Relaxed structures from a DFT study of an O vacancy near the interface of amorphous ZrO2 on amorphous SiO2

They can include metastable forms and reference structures, such as a clean host or a free molecule. Learned potentials proposed many of the starting structures, and made any amorphous part.

A periodic cell (149 O, 35 Si and 40 Zr atoms), relaxed in HSE06:
224
Lattice="11 0 0 0 11 0 0 0 24.5741" pbc="T T T"
O 7.076 3.72 0.087
Zr 8.069 7.391 0.135
Si 8.037 2.407 0.207
Zr 3.33 10.782 0.282
O 0.794 8.735 0.52
O 1.237 3.295 0.589
O 7.079 1.288 0.942
Zr 4.353 7.605 0.947
O 9.337 2.841 1.106
Zr 10.647 4.666 1.19
O 6.26 8.024 1.226
O 1.631 0.29 1.311
Zr 10.824 10.364 1.339
O 9.066 8.753 1.403
Zr 7.297 10.128 1.496
O 8.746 5.906 1.55
O 4.001 0.905 1.931
O 3.466 9.298 1.945
O 9.071 0.163 2.007
Zr 2.251 2.127 2.134
O 0.677 5.887 2.349
O 3.463 6.707 2.536
O 4.192 3.392 2.567
Zr 5.692 1.976 2.76
O 0.215 1.514 3.013
O 7.403 3.05 3.016
O 0.226 9.102 3.004
O 5.893 10.832 2.96
Zr 9.284 1.916 3.15
Zr 7.908 5.008 3.22
O 9.836 4.161 3.265
Zr 1.687 7.654 3.324
O 7.566 9.116 3.292
Zr 9.362 8.265 3.426
O 1.615 3.521 3.486
Zr 3.785 10.483 3.574
Zr 3.993 5.068 3.74
O 5.981 5.503 3.7
O 2.574 1.02 3.99
O 8.198 0.629 4.372
Zr 0.395 4.996 4.413
O 8.354 6.652 4.4
O 10.937 7.11 4.486
O 2.79 8.787 4.558
O 5.333 1.726 4.681
O 2.213 5.997 4.682
Zr 6.778 10.066 4.885
Zr 1.141 1.986 5.067
O 10.008 2.356 5.264
O 9.242 9.079 5.338
O 4.774 10.175 5.28
O 3.916 3.91 5.429
O 7.625 4.402 5.533
O 6.234 8.185 5.624
O 0.322 0.14 5.696
O 4.508 6.327 5.663
Zr 6.559 6.214 5.756
O 1.29 3.888 5.908
Zr 9.19 0.334 6.117
O 10.163 5.284 6.108
Zr 4.182 8.398 6.239
Zr 9.825 7.298 6.29
Zr 4.479 2.2 6.429
O 2.462 1.636 6.713
Zr 9.037 3.602 6.66
Zr 2.779 5.174 6.69
O 8.263 1.761 7.185
O 8.072 6.743 7.16
O 0.459 8.058 7.212
Zr 0.864 10.1 7.256
O 2.816 9.717 7.425
O 4.979 0.536 7.612
O 3.19 7.03 7.575
O 5.904 2.918 7.729
O 9.824 10.36 7.841
O 3.427 3.7 8.05
O 5.109 8.761 8.025
O 1.259 5.526 8.122
O 0.046 3.023 8.153
O 5.824 5.77 8.236
Zr 6.753 1.081 8.439
Zr 1.859 2.244 8.624
O 8.809 4.216 8.599
O 0.972 0.417 8.777
Zr 1.677 7.421 8.899
Zr 7.804 6.035 9.076
Zr 4.023 10.344 9.054
Zr 5.109 4.032 9.379
Zr 10.852 4.627 9.353
O 9.803 6.485 9.395
Zr 4.91 7.372 9.456
O 3.41 1.298 9.621
O 0.424 8.923 9.719
O 6.094 10.47 9.739
O 8.467 1.176 9.77
O 3.195 8.511 9.771
Zr 10.134 10.796 9.819
O 6.948 7.611 9.923
O 3.799 5.793 10.073
O 6.008 2.232 10.186
O 6.891 4.645 10.337
O 1.415 3.547 10.421
O 1.092 6.271 10.613
Zr 8.018 2.949 10.74
O 9.08 9.286 10.776
O 9.873 3.741 11.041
Zr 10.425 7.665 11.046
Zr 7.068 9.368 11.126
O 10.896 0.936 11.195
O 4.009 3.645 11.167
O 5.126 8.335 11.437
O 3.884 10.582 11.422
Zr 4.213 1.664 11.553
Zr 2.61 5.079 11.605
Zr 0.281 2.619 12.05
O 8.969 6.65 12.061
O 7.383 10.884 12.314
Si 4.194 9.306 12.358
O 2.393 1.894 12.516
O 7.922 2.419 12.6
O 0.387 7.846 12.732
O 5.49 1.571 13.031
Si 7.051 1.183 13.201
O 1.022 4.348 13.165
O 3.494 5.906 13.18
O 7.274 8.213 13.151
O 2.954 8.695 13.193
Si 8.407 7.065 13.491
O 5.232 9.747 13.561
O 0.327 1.88 13.917
Si 1.861 1.428 14.005
O 2.007 10.861 14.167
O 7.727 5.877 14.342
Si 0.08 7.607 14.288
Si 6.178 8.677 14.307
O 9.649 4.176 14.476
Si 4.333 6.055 14.547
O 9.479 7.811 14.455
Si 0.246 4.576 14.612
O 5.367 7.322 14.578
Si 2.331 9.355 14.55
O 7.464 0.905 14.738
O 5.076 4.629 14.78
O 0.438 6.154 14.854
O 2.786 2.169 15.079
O 0.986 8.663 15.091
Si 8.406 4.788 15.338
O 7.053 9.386 15.467
O 3.398 9.318 15.761
O 7.224 3.83 15.928
O 3.495 6.312 15.928
Si 7.661 10.852 15.924
O 0.704 3.882 15.996
Si 5.608 3.927 16.145
O 4.939 2.477 16.446
O 9.195 10.909 16.465
Si 3.393 2.016 16.564
O 9.107 5.497 16.606
O 0.294 1.447 17.039
O 3.112 0.53 17.097
O 6.799 0.284 17.21
Si 3.363 9.958 17.243
Si 0.89 2.956 17.3
O 5.08 4.838 17.395
Si 4.229 6.229 17.378
O 2.492 2.931 17.552
O 5.356 7.362 17.629
Si 10.005 0.667 17.656
O 4.76 9.845 17.968
Si 8.94 5.738 18.185
O 2.364 9.105 18.18
O 9.15 1.816 18.444
Si 6.175 10.399 18.386
O 3.129 6.52 18.527
O 7.641 6.58 18.471
O 0.162 3.478 18.655
O 10.21 6.551 18.733
O 7.032 9.07 18.736
Si 6.455 7.558 18.797
O 10.392 10.599 18.812
O 8.719 4.343 18.954
Si 2.612 7.897 19.242
Si 9.695 3.113 19.261
O 6.021 0.311 19.685
O 1.236 7.582 19.95
Si 10.693 7.235 20.103
O 5.902 7.173 20.27
Si 9.923 10.222 20.319
O 3.637 8.388 20.412
O 9.913 8.615 20.443
O 8.445 10.772 20.651
Si 7.042 0.52 20.897
O 9.686 2.889 20.878
O 7.23 2.102 21.043
O 10.496 6.184 21.326
Si 4.723 7.577 21.302
O 10.937 10.923 21.375
Si 8.386 2.874 21.853
O 3.964 6.286 21.914
O 7.829 4.341 22.214
O 6.333 10.96 22.221
O 5.4 8.507 22.465
Si 0.465 0.354 22.833
O 1.038 1.887 22.82
O 1.073 7.532 22.812
O 5.228 4.242 22.893
Si 10.698 6.617 22.876
O 2.627 4.122 23.007
Si 3.903 5.158 23.091
Si 6.134 9.741 23.224
O 1.755 10.3 23.151
O 8.59 2.091 23.272
O 9.457 7.498 23.349
Si 6.717 4.642 23.362
Si 1.621 8.706 23.74
Si 2.004 2.819 23.752
O 6.813 6.173 23.775
O 10.802 5.397 23.945
O 10.473 0.058 24.043
O 7.511 9.363 23.993
O 3.2 8.643 24.103
O 3.125 1.815 24.356
O 3.95 5.941 24.497
O 5.281 10.288 24.505

A periodic cell (150 O, 35 Si and 40 Zr atoms), relaxed in r2SCAN:
225
Lattice="11 0 0 0 11 0 0 0 24.5741" pbc="T T T"
O 7.242 3.855 0.147
Zr 8.047 7.469 0.121
Si 8.152 2.495 0.241
Zr 3.334 10.812 0.242
O 1.466 3.155 0.443
O 0.915 8.739 0.562
O 7.146 1.378 0.94
Zr 4.351 7.612 0.929
O 9.48 2.893 1.124
O 6.229 8.123 1.186
Zr 10.816 10.38 1.247
O 1.607 0.426 1.257
Zr 0.076 4.505 1.324
O 9.111 8.927 1.266
Zr 7.328 10.213 1.443
O 3.999 0.953 1.899
O 8.546 6.399 1.865
O 9.157 0.297 2.017
O 3.397 9.309 1.983
Zr 2.293 2.214 2.198
O 0.448 6.247 2.333
O 3.414 6.748 2.505
O 4.206 3.383 2.566
Zr 5.727 1.999 2.766
O 1.632 4.077 2.88
O 5.896 10.823 2.942
O 7.452 3.073 3.029
O 0.142 9.211 2.979
O 0.333 1.832 3.134
Zr 9.285 1.992 3.19
O 9.842 4.255 3.245
Zr 1.654 7.811 3.226
Zr 9.333 8.107 3.218
O 7.609 9.105 3.194
Zr 7.852 5.1 3.285
Zr 3.771 10.537 3.576
Zr 3.892 5.102 3.69
O 5.911 5.498 3.702
O 2.601 1.157 4.053
O 8.174 0.621 4.386
Zr 0.322 5.199 4.379
O 8.338 6.661 4.521
O 10.908 7.273 4.541
O 2.713 8.902 4.583
O 5.338 1.73 4.671
O 2.168 6.102 4.672
Zr 6.795 9.984 4.85
Zr 1.046 1.915 5.174
O 9.937 2.31 5.289
O 9.059 9.119 5.322
O 4.783 10.169 5.252
O 3.822 3.884 5.368
O 7.592 4.397 5.549
O 6.146 8.105 5.504
O 0.237 0.1 5.729
O 1.246 3.877 5.655
O 4.423 6.286 5.677
Zr 6.483 6.153 5.87
Zr 9.148 0.344 6.148
O 10.148 5.356 6.12
Zr 4.121 8.391 6.21
Zr 9.71 7.422 6.27
Zr 4.415 2.19 6.409
Zr 9.064 3.649 6.678
Zr 2.735 5.178 6.651
O 7.253 10.649 6.749
O 2.384 1.599 6.757
O 8.005 6.778 7.211
O 0.423 8.046 7.232
O 8.353 1.835 7.272
Zr 0.839 10.065 7.31
O 2.786 9.697 7.437
O 4.844 0.54 7.628
O 3.165 7.009 7.588
O 5.882 2.866 7.675
O 9.793 10.297 7.853
O 3.387 3.675 8.009
O 5.084 8.73 7.987
O 0.042 3.049 8.06
O 1.232 5.487 8.095
O 5.804 5.731 8.167
Zr 6.739 0.952 8.313
O 8.787 4.203 8.634
Zr 1.822 2.223 8.68
O 0.913 0.407 8.822
Zr 1.633 7.382 8.899
Zr 7.785 6.027 9.107
Zr 3.988 10.332 9.081
Zr 5.075 3.972 9.351
Zr 10.821 4.613 9.36
O 9.787 6.479 9.41
Zr 4.861 7.343 9.431
O 3.363 1.284 9.661
O 0.399 8.907 9.745
O 6.044 10.428 9.728
O 8.408 1.082 9.759
O 3.154 8.484 9.778
Zr 10.076 10.751 9.85
O 6.898 7.59 9.935
O 3.755 5.755 10.049
O 5.959 2.19 10.167
O 6.83 4.619 10.324
O 1.368 3.503 10.426
O 1.058 6.221 10.616
Zr 7.969 2.896 10.677
O 9.035 9.228 10.814
O 9.83 3.716 11.034
Zr 10.41 7.634 11.082
Zr 7.015 9.342 11.148
O 10.83 0.896 11.243
O 3.981 3.623 11.175
O 3.85 10.554 11.449
O 5.078 8.288 11.451
Zr 4.199 1.644 11.578
Zr 2.584 5.047 11.624
Zr 0.213 2.592 12.085
O 8.956 6.594 12.093
O 7.356 10.882 12.308
Si 4.163 9.271 12.376
O 2.355 1.871 12.525
O 7.918 2.413 12.569
O 0.406 7.795 12.761
O 5.481 1.579 13.066
Si 7.046 1.188 13.196
O 1.004 4.329 13.176
O 3.474 5.888 13.196
O 7.262 8.185 13.165
O 2.939 8.659 13.234
Si 8.397 7.039 13.519
O 5.224 9.729 13.558
Si 1.847 1.406 14.023
O 0.303 1.843 13.958
O 2.023 10.841 14.209
Si 0.083 7.581 14.32
Si 6.162 8.657 14.317
O 7.713 5.874 14.401
O 9.635 4.159 14.47
O 9.479 7.797 14.469
Si 0.235 4.554 14.628
Si 4.315 6.036 14.564
O 5.346 7.306 14.59
Si 2.335 9.33 14.595
O 7.484 0.906 14.725
O 5.07 4.612 14.795
O 0.435 6.128 14.899
O 2.783 2.167 15.081
O 0.981 8.644 15.129
Si 8.407 4.763 15.366
O 7.039 9.375 15.47
O 3.415 9.277 15.8
O 3.476 6.292 15.948
Si 7.644 10.848 15.912
O 0.688 3.829 15.997
O 7.223 3.802 15.951
Si 5.604 3.913 16.163
O 4.934 2.464 16.465
O 9.174 10.889 16.462
Si 3.389 1.998 16.569
O 9.141 5.438 16.639
O 3.114 0.505 17.089
O 0.292 1.389 17.074
O 6.75 0.301 17.171
Si 0.877 2.912 17.307
Si 3.366 9.935 17.279
O 5.087 4.836 17.413
Si 4.232 6.227 17.392
O 2.48 2.903 17.564
O 5.362 7.371 17.606
Si 9.993 0.602 17.672
O 4.746 9.845 18.047
Si 8.934 5.68 18.218
O 2.35 9.089 18.209
O 7.651 6.571 18.445
Si 6.184 10.415 18.377
O 9.156 1.742 18.501
O 0.136 3.462 18.643
O 3.145 6.515 18.557
O 7.072 9.087 18.674
O 10.21 6.444 18.825
Si 6.48 7.577 18.761
O 10.333 10.466 18.78
O 8.667 4.277 18.968
Si 9.687 3.074 19.276
Si 2.603 7.883 19.278
O 6.08 0.343 19.669
O 1.228 7.553 19.989
Si 10.699 7.148 20.185
O 5.933 7.23 20.247
Si 9.903 10.127 20.311
O 3.625 8.381 20.448
O 9.88 8.52 20.502
O 8.451 10.718 20.7
Si 7.077 0.538 20.903
O 9.747 2.894 20.897
O 7.304 2.116 21.049
Si 4.76 7.594 21.3
O 10.98 10.853 21.283
O 10.566 6.094 21.42
Si 8.446 2.9 21.871
O 4.068 6.263 21.907
O 6.306 0.027 22.215
O 7.888 4.375 22.217
O 5.42 8.55 22.453
Si 0.49 0.302 22.74
O 1.077 1.828 22.697
O 2.723 4.067 22.884
O 1.161 7.441 22.873
O 5.311 4.212 22.96
Si 10.809 6.493 22.982
Si 3.969 5.128 23.076
O 1.756 10.241 23.105
Si 6.129 9.798 23.211
O 8.653 2.139 23.3
Si 6.794 4.688 23.38
O 9.563 7.36 23.471
Si 2.154 2.701 23.567
O 6.811 6.238 23.734
Si 1.681 8.672 23.739
O 10.463 0.023 23.93
O 7.536 9.421 23.933
O 3.31 1.645 23.973
O 10.982 5.292 24.067
O 3.273 8.657 24.067
O 3.937 5.912 24.49
O 5.32 10.348 24.524

A periodic cell (300 O, 70 Si and 80 Zr atoms), relaxed in HSE06:
450
Lattice="11 11 0 -11 11 0 0 0 24.5741" pbc="T T T"
Zr -2.956 7.379 0.142
O -3.961 14.702 0.098
O 7.039 14.702 0.098
Zr -2.956 18.378 0.142
Si -2.995 13.393 0.216
Si 8.005 13.393 0.216
Zr -7.698 10.783 0.268
Zr 3.302 10.783 0.268
O 0.755 8.741 0.517
O 0.755 19.741 0.517
O 1.213 3.293 0.581
O 1.213 14.293 0.581
Zr -6.67 7.605 0.936
Zr 4.33 7.605 0.936
O -3.951 12.272 0.954
O 7.048 12.272 0.954
O -1.69 2.829 1.109
O -1.69 13.829 1.109
Zr -0.385 4.665 1.186
O -4.762 8.025 1.241
O 6.238 8.025 1.241
Zr -0.385 15.665 1.186
Zr -0.201 10.378 1.341
O -9.388 11.291 1.309
O 1.612 11.291 1.309
Zr -0.201 21.378 1.341
O -1.976 8.747 1.419
O -1.976 19.747 1.419
O -2.274 5.876 1.528
Zr -3.733 10.109 1.51
Zr 7.268 10.109 1.51
O -2.274 16.876 1.528
O -7.584 9.285 1.942
O 3.416 9.285 1.942
O -7.023 11.901 1.92
O 3.977 11.901 1.92
O -1.959 11.157 2.029
O 9.041 11.158 2.029
Zr -8.768 13.136 2.121
Zr 2.232 13.136 2.121
O 0.651 5.897 2.337
O 0.651 16.897 2.337
O 3.449 6.707 2.524
O 3.449 17.707 2.524
O -6.822 14.386 2.565
O 4.178 14.386 2.565
Zr -5.333 12.974 2.76
Zr 5.667 12.974 2.76
O 0.197 1.524 2.993
O 0.209 9.126 2.997
O -5.15 10.815 2.972
O 5.85 10.815 2.972
O 0.197 12.524 2.993
O -3.612 14.034 3.024
O 7.388 14.034 3.024
O 0.209 20.126 2.997
Zr -1.729 1.915 3.155
Zr -3.109 5.004 3.222
Zr -1.729 12.915 3.155
Zr -3.109 16.004 3.222
O -1.177 4.16 3.263
Zr 1.671 7.67 3.297
O -3.461 9.138 3.331
O 7.539 9.138 3.331
O -1.177 15.159 3.263
Zr 1.671 18.67 3.297
Zr -1.655 8.29 3.446
Zr -1.655 19.291 3.446
O 1.601 3.534 3.471
O 1.601 14.534 3.471
Zr -7.269 10.479 3.559
Zr 3.731 10.479 3.559
Zr 3.979 5.072 3.74
O -5.035 5.501 3.69
Zr 3.979 16.073 3.74
O -5.035 16.501 3.69
O -8.445 12.037 3.983
O 2.555 12.037 3.983
Zr 0.386 5.027 4.392
O -2.655 6.664 4.373
O -2.793 11.606 4.421
O 8.207 11.606 4.421
Zr 0.386 16.027 4.392
O -2.655 17.664 4.373
O -0.067 7.139 4.477
O -0.067 18.139 4.477
O -8.258 8.794 4.557
O 2.742 8.794 4.557
O 2.207 6.009 4.668
O -5.648 12.709 4.69
O 5.352 12.709 4.69
O 2.207 17.009 4.668
Zr -4.29 10.104 4.904
Zr 6.71 10.104 4.904
Zr 1.138 2.022 5.062
Zr 1.138 13.022 5.062
O -0.998 2.363 5.251
O -6.286 10.175 5.266
O 4.714 10.175 5.266
O -0.998 13.363 5.251
O 3.878 3.889 5.407
O -1.739 9.089 5.355
O 3.878 14.889 5.407
O -1.739 20.089 5.355
O -3.372 4.425 5.504
O -4.821 8.18 5.538
O 6.179 8.18 5.538
O -3.372 15.425 5.504
O 4.498 6.297 5.67
O -10.708 11.188 5.709
O 0.292 11.188 5.709
O 4.498 17.297 5.67
Zr -4.446 6.226 5.752
Zr -4.446 17.226 5.752
O 1.265 3.908 5.894
O 1.265 14.909 5.894
O -0.823 5.327 6.09
O -0.823 16.327 6.09
Zr -6.845 8.382 6.237
Zr 4.155 8.382 6.237
Zr -1.781 11.388 6.152
Zr 9.218 11.388 6.152
Zr -1.164 7.332 6.303
Zr -1.164 18.332 6.303
Zr -6.538 13.198 6.431
Zr 4.462 13.198 6.431
Zr -1.942 3.657 6.644
Zr -1.942 14.657 6.644
Zr 2.769 5.166 6.688
O -8.571 12.635 6.707
O 2.429 12.635 6.707
Zr 2.769 16.166 6.688
O -3.678 10.671 6.761
O 7.322 10.671 6.761
O -2.934 6.766 7.149
O -2.934 17.766 7.149
O 0.476 8.073 7.22
Zr -10.105 10.117 7.241
Zr 0.895 10.117 7.241
O 0.476 19.073 7.22
O -2.602 12.854 7.253
O 8.397 12.854 7.253
O -8.175 9.703 7.422
O 2.825 9.703 7.422
O 3.177 7.02 7.568
O -6.101 11.551 7.634
O 4.899 11.551 7.634
O 3.177 18.02 7.568
O -5.07 13.871 7.689
O 5.93 13.871 7.689
O -1.124 10.349 7.828
O 9.876 10.349 7.828
O 3.44 3.679 8.031
O -5.895 8.734 7.999
O 5.106 8.734 7.999
O 3.44 14.679 8.031
O 1.26 5.52 8.122
O 1.26 16.52 8.122
O 0.067 3.03 8.156
O -5.166 5.753 8.218
O 0.067 14.03 8.156
O -5.166 16.753 8.218
Zr -4.215 11.97 8.329
Zr 6.785 11.97 8.329
Zr 1.861 2.237 8.635
O -2.16 4.253 8.573
Zr 1.861 13.237 8.635
O -2.16 15.253 8.573
O -10.005 11.4 8.78
O 0.995 11.4 8.78
Zr 1.673 7.415 8.905
Zr 1.673 18.415 8.905
Zr -3.194 6.028 9.067
Zr -6.977 10.345 9.069
Zr 4.023 10.345 9.069
Zr -3.194 17.028 9.067
Zr -0.147 4.626 9.362
O -1.193 6.495 9.39
Zr -6.093 7.357 9.444
Zr 4.907 7.357 9.444
Zr -5.865 14.989 9.359
Zr 5.135 14.989 9.359
Zr -0.147 15.626 9.362
O -1.193 17.495 9.39
O -7.611 12.291 9.648
O 3.389 12.291 9.648
O 0.426 8.913 9.746
O -4.916 10.438 9.711
O 6.084 10.438 9.711
O -2.557 12.087 9.746
O 8.443 12.087 9.746
O 0.426 19.913 9.746
O -7.805 8.499 9.763
O 3.195 8.499 9.763
Zr -0.846 10.759 9.82
Zr 10.154 10.759 9.82
O -4.061 7.592 9.925
O 6.939 7.592 9.925
O 3.797 5.781 10.06
O 3.797 16.781 10.06
O -5 13.199 10.163
O 6 13.199 10.163
O -4.09 4.603 10.301
O -4.09 15.603 10.301
O 1.416 3.543 10.432
O 1.416 14.543 10.432
O 1.088 6.255 10.613
O 1.088 17.255 10.613
Zr -2.996 13.874 10.699
Zr 8.004 13.874 10.699
O -1.925 9.264 10.781
O 9.075 9.264 10.781
O -1.145 3.707 11.015
O -1.145 14.707 11.015
Zr -0.58 7.646 11.057
Zr -3.937 9.356 11.115
Zr 7.063 9.356 11.115
Zr -0.58 18.646 11.057
O -0.119 0.935 11.18
O -0.118 11.936 11.18
O -6.977 14.638 11.154
O 4.023 14.638 11.154
O -5.879 8.324 11.434
O 5.121 8.324 11.434
O -7.108 10.575 11.425
O 3.892 10.575 11.425
Zr 2.619 5.066 11.591
Zr -6.784 12.662 11.556
Zr 4.216 12.662 11.556
Zr 2.619 16.066 11.591
Zr 0.268 2.616 12.048
Zr 0.268 13.616 12.048
O -2.039 6.63 12.063
O -2.04 17.63 12.063
O -3.646 10.864 12.313
O 7.354 10.864 12.313
Si -6.808 9.294 12.358
Si 4.192 9.294 12.358
O -8.61 12.895 12.516
O 2.39 12.894 12.516
O -3.074 13.386 12.571
O 7.926 13.386 12.571
O 0.388 7.812 12.74
O 0.388 18.812 12.74
O -5.511 12.573 13.042
O 5.489 12.573 13.042
O -3.735 8.199 13.149
O 7.265 8.199 13.149
O 0.999 4.337 13.171
O 3.488 5.892 13.177
O -8.055 8.685 13.187
O 2.945 8.685 13.187
Si -3.955 12.169 13.198
Si 7.045 12.169 13.198
O 0.999 15.337 13.171
O 3.488 16.892 13.177
Si -2.604 7.049 13.491
Si -2.604 18.049 13.491
O -5.779 9.733 13.569
O 5.221 9.733 13.569
O 0.314 1.86 13.909
O 0.314 12.86 13.909
Si -9.149 12.42 14
Si 1.851 12.42 14
O -8.994 10.852 14.16
O 2.006 10.852 14.16
O -3.287 5.866 14.345
Si 0.072 7.589 14.296
Si -4.83 8.662 14.306
Si 6.17 8.662 14.306
O -3.287 16.866 14.345
Si 0.072 18.589 14.296
O -1.368 4.163 14.482
Si 4.322 6.044 14.546
O -1.53 7.797 14.453
Si -8.678 9.345 14.544
Si 2.322 9.345 14.544
O -1.368 15.163 14.482
Si 4.322 17.044 14.546
O -1.53 18.797 14.453
Si 0.23 4.564 14.62
O -5.64 7.308 14.579
O 5.359 7.308 14.579
Si 0.23 15.564 14.62
O -3.531 11.893 14.732
O 7.469 11.893 14.732
O -5.939 15.615 14.783
O 5.061 15.615 14.783
O 0.424 6.14 14.875
O 0.424 17.14 14.875
O 0.976 8.656 15.088
O -8.234 13.163 15.082
O 2.766 13.163 15.082
O 0.976 19.656 15.088
Si -2.611 4.777 15.341
Si -2.611 15.777 15.341
O -3.954 9.373 15.466
O 7.046 9.373 15.466
O -7.614 9.306 15.759
O 3.386 9.306 15.759
O -3.793 3.817 15.932
O 3.482 6.303 15.926
Si -3.351 10.84 15.921
Si 7.649 10.84 15.921
O -3.793 14.817 15.932
O 3.482 17.303 15.926
O 0.683 3.865 16.004
O 0.683 14.865 16.004
Si -5.409 14.915 16.148
Si 5.591 14.915 16.148
O -1.82 10.897 16.472
O 9.18 10.897 16.472
O -6.08 13.467 16.451
O 4.92 13.467 16.451
O -1.915 5.488 16.61
Si -7.626 13.006 16.566
Si 3.374 13.006 16.566
O -1.915 16.488 16.61
O 0.277 1.433 17.05
O 0.277 12.433 17.05
O -7.906 11.519 17.094
O 3.094 11.519 17.094
Si -7.654 9.947 17.239
Si 3.346 9.947 17.239
O -4.222 11.276 17.201
O 6.778 11.276 17.201
Si 0.872 2.942 17.309
Si 0.872 13.942 17.309
Si 4.214 6.22 17.377
O -5.936 15.83 17.397
O 5.064 15.83 17.397
Si 4.214 17.22 17.377
O 2.474 2.918 17.559
O -5.659 7.353 17.628
O 5.341 7.353 17.628
O 2.474 13.918 17.559
Si -1.014 11.656 17.663
Si 9.986 11.656 17.663
O -6.259 9.835 17.968
O 4.741 9.835 17.968
Si -2.079 5.729 18.188
O -8.656 9.096 18.176
O 2.344 9.096 18.176
Si -2.079 16.729 18.188
Si -4.843 10.392 18.38
Si 6.157 10.392 18.38
O 3.113 6.514 18.526
O -3.376 6.571 18.481
O -1.87 12.805 18.453
O 9.13 12.805 18.453
O 3.113 17.514 18.526
O -3.376 17.572 18.481
O 0.143 3.463 18.666
O -0.807 6.543 18.732
O -3.983 9.065 18.73
O 7.017 9.065 18.73
O 0.144 14.463 18.666
O -0.807 17.543 18.732
Si -4.561 7.553 18.797
Si 6.439 7.553 18.797
O -0.632 10.586 18.818
O 10.368 10.586 18.818
O -2.298 4.335 18.959
O -2.298 15.335 18.959
Si 2.593 7.891 19.24
Si 2.593 18.89 19.24
Si -1.326 3.102 19.269
Si -1.326 14.102 19.269
O -4.998 11.304 19.68
O 6.002 11.304 19.68
O 1.216 7.575 19.949
O 1.216 18.576 19.949
Si -0.326 7.227 20.102
Si -0.326 18.227 20.102
O -5.116 7.176 20.272
O 5.884 7.176 20.272
Si -1.105 10.211 20.324
Si 9.895 10.211 20.324
O -7.385 8.384 20.411
O 3.615 8.384 20.411
O -1.109 8.605 20.448
O -1.109 19.605 20.448
O -2.583 10.759 20.659
O 8.417 10.759 20.659
O -1.344 2.88 20.887
Si -3.985 11.51 20.899
Si 7.015 11.51 20.899
O -1.344 13.88 20.887
O -3.8 13.092 21.051
O 7.2 13.092 21.051
O -0.527 6.176 21.324
Si -6.298 7.572 21.3
Si 4.702 7.571 21.3
O -0.527 17.176 21.324
O -0.093 10.918 21.377
O 10.907 10.918 21.377
Si -2.645 2.864 21.861
O 3.942 6.277 21.903
Si -2.645 13.864 21.861
O 3.943 17.277 21.903
O -3.2 4.332 22.228
O -4.701 10.947 22.221
O 6.3 10.947 22.221
O -3.2 15.332 22.228
O -5.626 8.493 22.475
O 5.374 8.493 22.475
O 1.008 1.889 22.812
O 1.04 7.533 22.811
Si -10.567 11.357 22.832
Si 0.433 11.357 22.832
O 1.008 12.889 22.812
O 1.04 18.533 22.811
Si -0.328 6.61 22.874
O -5.801 15.234 22.899
O 5.199 15.233 22.899
Si -0.328 17.61 22.874
O 2.598 4.122 22.997
O 2.598 15.122 22.997
Si 3.875 5.155 23.085
Si 3.875 16.155 23.085
Si -4.89 9.729 23.229
Si 6.11 9.729 23.229
O -9.277 10.303 23.151
O 1.723 10.303 23.151
O -2.445 13.078 23.28
O 8.555 13.078 23.28
Si -4.314 4.631 23.376
O -1.573 7.484 23.352
Si -4.314 15.631 23.376
O -1.573 18.484 23.352
Si 1.976 2.819 23.742
Si 1.586 8.708 23.739
Si 1.976 13.819 23.742
Si 1.586 19.708 23.739
O -4.222 6.161 23.794
O -4.222 17.161 23.794
O -0.217 5.388 23.938
O -0.217 16.388 23.938
O -3.515 9.355 23.999
O 7.485 9.355 23.999
O -0.556 11.068 24.045
O 10.444 11.068 24.045
O -7.835 8.644 24.098
O 3.165 8.644 24.098
O -7.901 12.814 24.342
O 3.099 12.814 24.342
O 3.917 5.944 24.488
O -5.749 10.27 24.51
O 5.251 10.27 24.51
O 3.917 16.944 24.488
